Relaxed structures: In0.1875Al0.6875Ga0.125P/AlP on In0.1875Al0.6875Ga0.125P(110)

Each layer is strained to the substrate's lattice, and an alloy is one quasirandom cell.

Bulk In0.1875Al0.6875Ga0.125P, strained in its (110) plane (11 Al, 2 Ga, 3 In and 16 P atoms), relaxed in r2SCAN+rVV10:
32
Lattice="7.8333 0 0 0 11.078 0 0 0 7.8248" pbc="T T T"
P 1.958 4.241 0.885
Al 3.947 5.538 0.945
Ga 7.801 5.541 0.946
P 2.056 9.694 0.881
In 7.8 11.077 0.945
P 5.872 4.133 0.967
P 5.778 9.583 0.973
Al 3.951 11.074 0.951
P 4.018 1.299 2.934
In 1.978 2.793 2.948
Al 5.859 2.788 2.948
P 4.009 6.814 2.942
P 7.741 6.84 2.934
P 7.736 1.385 3.031
In 1.971 8.285 2.954
Ga 5.859 8.27 2.95
Al 7.802 0 4.922
P 5.861 4.155 4.901
Al 3.946 5.54 4.919
Al 7.798 5.541 4.919
P 5.876 9.666 4.904
Al 3.948 11.076 4.921
P 1.965 4.267 4.986
P 1.957 9.78 4.99
P 7.829 1.496 6.746
P 3.931 1.409 6.849
Al 1.976 2.804 6.832
Al 5.863 2.794 6.833
P 3.926 6.924 6.834
P 7.823 6.947 6.843
Al 1.973 8.291 6.83
Al 5.861 8.281 6.835

Bulk AlP, strained in its (110) plane (AlP), relaxed in r2SCAN+rVV10:
{"group": "Imm2", "cell": {"a": 3.833, "b": 3.917, "c": 5.539}, "sites": [["Al", "2a", 0, 0, 0.2515], ["P", "2b", 0, 0.5, 0.4985]]}

A superlattice of the two layers (54 Al, 4 Ga, 6 In and 64 P atoms), relaxed in r2SCAN:
128
Lattice="7.8333 0 0 0 11.078 0 0 0 30.9799" pbc="T T T"
P 1.957 4.233 0.887
P 2.057 9.687 0.879
In 7.794 11.065 0.949
P 5.873 4.117 0.988
Al 3.948 5.525 0.964
Ga 7.798 5.532 0.973
P 5.775 9.565 0.994
Al 3.953 11.064 0.972
P 4.018 1.286 2.955
P 7.735 1.369 3.044
In 1.978 2.778 2.952
Al 5.86 2.774 2.968
P 4.006 6.802 2.96
P 7.74 6.831 2.958
In 1.97 8.279 2.959
Ga 5.856 8.258 2.975
P 5.862 4.143 4.918
Al 3.944 5.526 4.937
Al 7.8 5.527 4.937
P 5.875 9.657 4.924
Al 3.947 11.064 4.939
Al 7.803 11.066 4.941
P 1.965 4.25 4.998
P 1.957 9.767 5.003
P 7.828 1.479 6.772
Al 1.974 2.79 6.848
Al 5.864 2.78 6.849
Al 1.973 8.28 6.846
P 3.93 1.397 6.863
P 3.926 6.911 6.852
P 7.823 6.936 6.856
Al 5.861 8.268 6.851
P 1.958 4.226 8.728
P 2.057 9.679 8.727
P 5.873 4.12 8.806
Al 3.946 5.523 8.787
Ga 7.801 5.529 8.781
P 5.777 9.571 8.811
Al 3.95 11.062 8.786
In 7.801 11.067 8.805
P 4.019 1.293 10.762
In 1.981 2.787 10.801
Al 5.859 2.781 10.789
P 4.007 6.789 10.789
P 7.74 6.826 10.767
In 1.972 8.269 10.803
Ga 5.855 8.252 10.784
P 7.737 1.38 10.898
Al 7.798 5.53 12.75
P 5.874 9.656 12.724
Al 3.951 11.067 12.741
P 5.867 4.133 12.75
Al 3.947 5.53 12.78
P 1.959 9.778 12.831
Al 7.799 11.067 12.788
P 1.96 4.25 12.855
P 3.922 1.4 14.658
P 7.828 1.4 14.693
Al 1.957 2.767 14.693
Al 5.876 2.762 14.681
P 7.828 6.947 14.66
P 3.921 6.955 14.675
Al 1.957 8.316 14.688
Al 5.876 8.309 14.673
Al 0.002 0.001 16.604
Al 3.915 0.003 16.583
P 1.959 4.171 16.605
P 5.874 4.178 16.586
Al 0.002 5.543 16.581
Al 3.915 5.543 16.588
P 1.958 9.711 16.606
P 5.875 9.717 16.586
P 0 1.407 18.512
P 3.918 1.404 18.503
Al 1.959 2.773 18.517
Al 5.875 2.776 18.504
P 0 6.943 18.502
P 3.917 6.943 18.506
Al 1.959 8.31 18.516
Al 5.875 8.313 18.502
Al -0.001 0.003 20.423
Al 3.918 0.004 20.423
P 1.959 4.177 20.428
P 5.875 4.174 20.422
Al -0.001 5.544 20.422
Al 3.918 5.543 20.422
P 1.959 9.714 20.427
P 5.875 9.711 20.422
P 0 1.408 22.333
P 3.918 1.405 22.342
Al 1.959 2.775 22.34
Al 5.875 2.775 22.34
P 0 6.943 22.342
P 3.918 6.943 22.338
Al 1.959 8.311 22.34
Al 5.875 8.312 22.341
Al -0.001 0.002 24.241
Al 3.918 0.004 24.26
P 1.96 4.177 24.254
P 5.874 4.174 24.259
Al -0.001 5.544 24.263
Al 3.918 5.546 24.256
P 1.958 9.715 24.251
P 5.876 9.713 24.259
P 0 1.4 26.15
P 3.918 1.398 26.185
Al 1.958 2.767 26.161
Al 5.876 2.769 26.174
P 0 6.947 26.182
P 3.918 6.955 26.167
Al 1.957 8.317 26.167
Al 5.877 8.32 26.183
Al 0.002 0.005 28.066
Al 3.915 0.002 28.111
P 1.965 4.179 28.063
P 5.87 4.185 28.081
Al 0.002 5.541 28.099
Al 3.916 5.54 28.069
P 1.957 9.706 28.089
P 5.876 9.713 28.114
P 7.832 1.49 29.902
P 3.925 1.405 30.037
Al 1.975 2.799 29.985
Al 5.863 2.794 29.998
P 3.922 6.901 30.004
P 7.828 6.933 30.028
Al 1.975 8.276 29.987
Al 5.859 8.271 30.008
